Relaxed point defects in Cd2GeAs4 (Pnma)

Each is one defect in a periodic cell, named by the atoms that it adds and removes. Nearby atoms may have rearranged, and its site needn't be the most stable one. Unless it was free, the lattice is the bulk crystal's, which may come from another functional.

One interstitial Si atom (As32Cd16Ge8Si, charge +2), loosely relaxed in r2SCAN:
57
Lattice="7.2921 -7.4665 0 -7.2921 -7.4665 0 0 0 -12.738" pbc="T T T"
Si -5.756 -7.779 -12.415
As -0.624 -9.314 -12.293
As -0.508 -1.725 -12.191
Ge -3.02 -9.383 -11.808
As -2.806 -5.664 -11.696
As 4.352 -5.648 -11.696
Ge 4.255 -9.3 -11.645
Cd 0.792 -11.225 -11.093
Cd 0.598 -7.232 -11.069
Cd 0.771 -3.868 -11.049
Cd -0.49 -14.053 -10.889
As -4.09 -7.452 -10.596
As 3.381 -11.299 -10.499
As 3.223 -7.411 -10.452
As 3.382 -3.782 -10.497
As -0.266 -11.302 -8.606
As -0.381 -7.397 -8.587
As -0.32 -3.827 -8.625
As 6.896 -7.371 -8.416
Cd -2.892 -11.411 -8.01
Cd -3.013 -7.252 -7.977
Cd -2.96 -3.946 -7.993
Cd 4.226 -7.244 -7.944
Ge 0.559 -9.336 -7.395
As 0.818 -5.616 -7.406
Ge 0.614 -1.908 -7.441
As 0.863 -13.062 -7.341
As -4.309 -9.36 -6.935
As 2.938 -9.357 -6.904
As -2.929 -5.568 -5.812
As 4.366 -5.567 -5.82
As -0.808 -1.862 -5.412
Ge -0.55 -13.033 -5.31
As -0.815 -9.343 -5.335
Ge -0.549 -5.588 -5.348
Cd -4.269 -7.676 -4.771
Cd 2.992 -7.646 -4.751
Cd 3.036 -10.966 -4.69
Cd 2.961 -3.544 -4.731
As -6.929 -7.551 -4.211
As 0.355 -7.534 -4.174
As 0.343 -3.631 -4.176
As 0.389 -11.1 -4.137
As -3.127 -11.327 -2.354
As -3.232 -7.567 -2.291
As 3.935 -7.58 -2.22
As -3.207 -3.629 -2.199
Cd 6.546 -7.676 -1.823
Cd -0.618 -10.928 -1.695
Cd -0.606 -7.558 -1.691
Cd -0.574 -3.525 -1.674
As -4.374 -9.427 -1.166
Ge -4.064 -5.612 -1.069
Ge 3.094 -5.607 -1.088
As 2.889 -9.379 -0.953
As 0.808 -13.099 -0.549
As 0.705 -5.538 -0.482

One interstitial Si atom (As32Cd16Ge8Si, charge +4), loosely relaxed in r2SCAN:
57
Lattice="7.2921 -7.4665 0 -7.2921 -7.4665 0 0 0 -12.738" pbc="T T T"
As -0.454 -1.757 -12.361
Si 1.516 -10.839 -12.347
As -0.447 -9.404 -12.258
Ge -2.986 -9.422 -11.66
As -2.691 -5.552 -11.724
As 4.356 -5.595 -11.693
Ge 4.515 -9.283 -11.622
Cd -6.358 -7.375 -11.064
Cd 0.672 -3.863 -11.066
Cd 0.811 -7.323 -11.002
Cd -0.529 -12.104 -10.897
As 3.293 -11.221 -10.655
As -3.779 -7.391 -10.52
As 3.425 -7.444 -10.445
As 3.286 -3.809 -10.425
As -0.309 -7.326 -8.624
As 7.056 -7.323 -8.621
As -0.355 -3.755 -8.613
As -0.385 -11.269 -8.444
Cd -2.937 -7.242 -7.971
Cd 4.44 -7.214 -7.952
Cd -3.025 -11.389 -7.886
Cd -2.95 -3.928 -7.915
Ge 0.605 -9.261 -7.467
As 0.895 -13.028 -7.364
As 0.829 -5.535 -7.417
Ge 0.567 -1.82 -7.399
As 2.979 -9.304 -7.004
As -4.352 -9.277 -6.905
As -2.94 -5.613 -5.786
As 4.397 -5.617 -5.755
As -0.815 -9.301 -5.439
Ge -0.555 -5.555 -5.368
Ge -0.51 -13.044 -5.325
As -0.82 -1.811 -5.341
Cd 3.018 -10.937 -4.799
Cd 2.932 -7.662 -4.841
Cd 2.98 -3.532 -4.761
Cd -4.27 -7.696 -4.683
As 0.381 -11.053 -4.234
As 0.345 -7.515 -4.244
As 0.358 -3.62 -4.19
As -6.915 -7.503 -4.124
As 3.805 -7.565 -2.287
As -3.141 -3.733 -2.318
As -3.34 -11.203 -2.232
As -3.167 -7.668 -2.232
Cd -0.728 -10.968 -1.862
Cd 6.424 -7.751 -1.826
Cd -0.534 -7.635 -1.76
Cd -0.509 -3.624 -1.691
Ge -3.952 -5.68 -1.088
As -4.336 -9.387 -0.965
Ge 3.01 -5.631 -1.023
As 3.174 -9.493 -0.914
As 0.929 -12.896 -0.584
As 0.655 -5.661 -0.402

One interstitial Si atom (As32Cd16Ge8Si), loosely relaxed in r2SCAN:
57
Lattice="7.2921 -7.4665 0 -7.2921 -7.4665 0 0 0 -12.738" pbc="T T T"
As 0.223 -1.882 -12.397
As -0.709 -9.349 -12.208
Ge -3.101 -9.349 -11.773
As 4.409 -5.698 -11.691
As -2.881 -5.541 -11.692
Ge 3.929 -9.353 -11.399
Cd 0.426 -11.478 -11.073
Cd 0.42 -7.215 -11.075
Cd -6.429 -7.1 -11.039
Cd 0.865 -4.131 -11.045
As -3.879 -7.408 -10.478
As 3.415 -3.826 -10.478
Si -1.152 -1.884 -10.509
As 3.021 -11.415 -10.434
As 3.019 -7.291 -10.435
As 6.83 -7.449 -8.691
As -0.462 -3.776 -8.695
As -0.347 -11.283 -8.519
As -0.347 -7.415 -8.518
Cd 4.164 -7.223 -8.017
Cd -3.118 -3.997 -8.019
Cd -2.969 -11.366 -7.939
Cd -2.971 -7.333 -7.941
Ge 0.484 -1.88 -7.452
As 0.799 -13.068 -7.367
Ge 0.618 -9.35 -7.389
As 0.797 -5.629 -7.364
As -4.432 -9.349 -6.895
As 2.979 -9.347 -6.841
As -2.976 -5.596 -5.815
As 4.319 -5.634 -5.81
As -0.819 -9.351 -5.391
As -0.872 -1.881 -5.377
Ge -0.587 -13.087 -5.34
Ge -0.591 -5.61 -5.339
Cd -4.371 -7.65 -4.723
Cd 2.915 -3.583 -4.723
Cd 2.981 -11.011 -4.639
Cd 2.973 -7.681 -4.638
As 0.315 -11.128 -4.161
As 0.311 -7.57 -4.162
As -7.011 -7.574 -4.149
As 0.278 -3.655 -4.149
As -3.244 -11.197 -2.271
As -3.248 -7.504 -2.267
As 3.991 -7.585 -2.131
As -3.3 -3.65 -2.131
Cd -0.643 -10.985 -1.679
Cd -0.647 -7.712 -1.677
Cd 6.6 -7.667 -1.658
Cd -0.69 -3.56 -1.656
As -4.403 -9.353 -1.142
Ge -4.232 -5.626 -1.011
Ge 3.063 -5.606 -1.013
As 2.844 -9.351 -0.886
As 0.639 -13.071 -0.582
As 0.642 -5.627 -0.587

One interstitial Si atom (As32Cd16Ge8Si, charge +1, atomic moments summing to 0.5 μB), relaxed in r2SCAN:
57
Lattice="7.2921 -7.4665 0 -7.2921 -7.4665 0 0 0 -12.738" pbc="T T T"
Si -5.721 -7.75 -12.371
As -0.627 -9.333 -12.272
As -0.521 -1.687 -12.151
Ge -3.023 -9.374 -11.793
As -2.764 -5.61 -11.761
Ge 4.199 -9.355 -11.685
As 4.333 -5.666 -11.682
Cd 0.756 -11.288 -11.098
Cd 0.577 -7.223 -11.071
Cd 0.753 -3.836 -11.062
Cd -0.508 -14.08 -10.907
As -4.03 -7.395 -10.621
As 3.332 -11.339 -10.513
As 3.192 -7.445 -10.468
As 3.364 -3.787 -10.493
As -0.28 -11.299 -8.593
As -0.384 -7.402 -8.575
As -0.322 -3.833 -8.618
As 6.888 -7.38 -8.417
Cd -2.903 -11.416 -8.004
Cd -3.024 -7.254 -7.991
Cd 4.215 -7.241 -7.965
Cd -2.974 -3.957 -8.02
Ge 0.562 -9.341 -7.388
As 0.819 -5.62 -7.398
Ge 0.605 -1.911 -7.43
As 0.848 -13.067 -7.337
As -4.314 -9.362 -6.927
As 2.944 -9.359 -6.91
As -2.931 -5.573 -5.822
As 4.357 -5.58 -5.815
As -0.797 -1.878 -5.394
Ge -0.552 -13.043 -5.302
As -0.804 -9.35 -5.328
Ge -0.552 -5.593 -5.341
Cd -4.265 -7.677 -4.765
Cd 3.046 -10.965 -4.7
Cd 3.003 -7.661 -4.734
Cd 2.969 -3.554 -4.712
As -6.923 -7.559 -4.202
As 0.361 -7.54 -4.166
As 0.351 -3.65 -4.154
As 0.403 -11.11 -4.134
As -3.134 -11.314 -2.326
As -3.193 -7.582 -2.307
As 3.941 -7.583 -2.203
As -3.147 -3.56 -2.246
Cd 6.557 -7.632 -1.796
Cd -0.608 -10.964 -1.68
Cd -0.584 -7.586 -1.671
Cd -0.542 -3.444 -1.632
Ge -4.026 -5.573 -1.156
As -4.389 -9.377 -1.144
Ge 3.087 -5.607 -1.084
As 2.831 -9.398 -1.009
As 0.858 -13.103 -0.571
As 0.694 -5.528 -0.488

One interstitial Si atom (As32Cd16Ge8Si, charge +3, atomic moments summing to 0.5 μB), loosely relaxed in r2SCAN:
57
Lattice="7.2921 -7.4665 0 -7.2921 -7.4665 0 0 0 -12.738" pbc="T T T"
Si 1.535 -10.853 -12.352
As -0.494 -1.811 -12.343
As -0.487 -9.458 -12.195
Ge 4.43 -9.293 -11.748
As -2.719 -5.569 -11.71
As 4.354 -5.582 -11.701
Ge -3.04 -9.397 -11.649
Cd -6.436 -7.364 -11.077
Cd 0.632 -3.924 -11.058
Cd 0.814 -7.346 -11.017
Cd -0.543 -12.058 -10.898
As 3.301 -11.224 -10.639
As 3.429 -7.454 -10.481
As -3.853 -7.377 -10.504
As 3.249 -3.815 -10.436
As -0.303 -7.34 -8.621
As 7.051 -7.333 -8.61
As -0.363 -3.767 -8.591
As -0.379 -11.272 -8.429
Cd -2.937 -7.245 -7.985
Cd 4.43 -7.236 -7.984
Cd -2.984 -3.936 -7.956
Cd -3.033 -11.398 -7.919
As 0.894 -13.038 -7.357
Ge 0.618 -9.267 -7.45
As 0.834 -5.549 -7.409
Ge 0.576 -1.83 -7.393
As 2.99 -9.303 -6.964
As -4.341 -9.286 -6.903
As -2.925 -5.614 -5.805
As 4.397 -5.619 -5.795
As -0.8 -9.31 -5.419
Ge -0.544 -5.575 -5.356
Ge -0.514 -13.058 -5.322
As -0.803 -1.82 -5.33
Cd 3.04 -10.954 -4.774
Cd 2.954 -7.647 -4.791
Cd 3.003 -3.539 -4.762
Cd -4.249 -7.684 -4.691
As 0.388 -11.073 -4.216
As 0.355 -7.532 -4.203
As 0.376 -3.634 -4.188
As -6.89 -7.517 -4.133
As 4.028 -7.448 -2.334
As -3.141 -3.697 -2.304
As -3.339 -11.152 -2.228
As -3.172 -7.643 -2.222
Cd -0.729 -10.971 -1.835
Cd -0.545 -7.682 -1.706
Cd 6.596 -7.66 -1.74
Cd -0.513 -3.628 -1.689
As 3.06 -9.38 -1.054
Ge -3.966 -5.649 -1.087
Ge 3.053 -5.622 -1.064
As -4.379 -9.349 -0.973
As 0.909 -12.945 -0.559
As 0.685 -5.681 -0.434
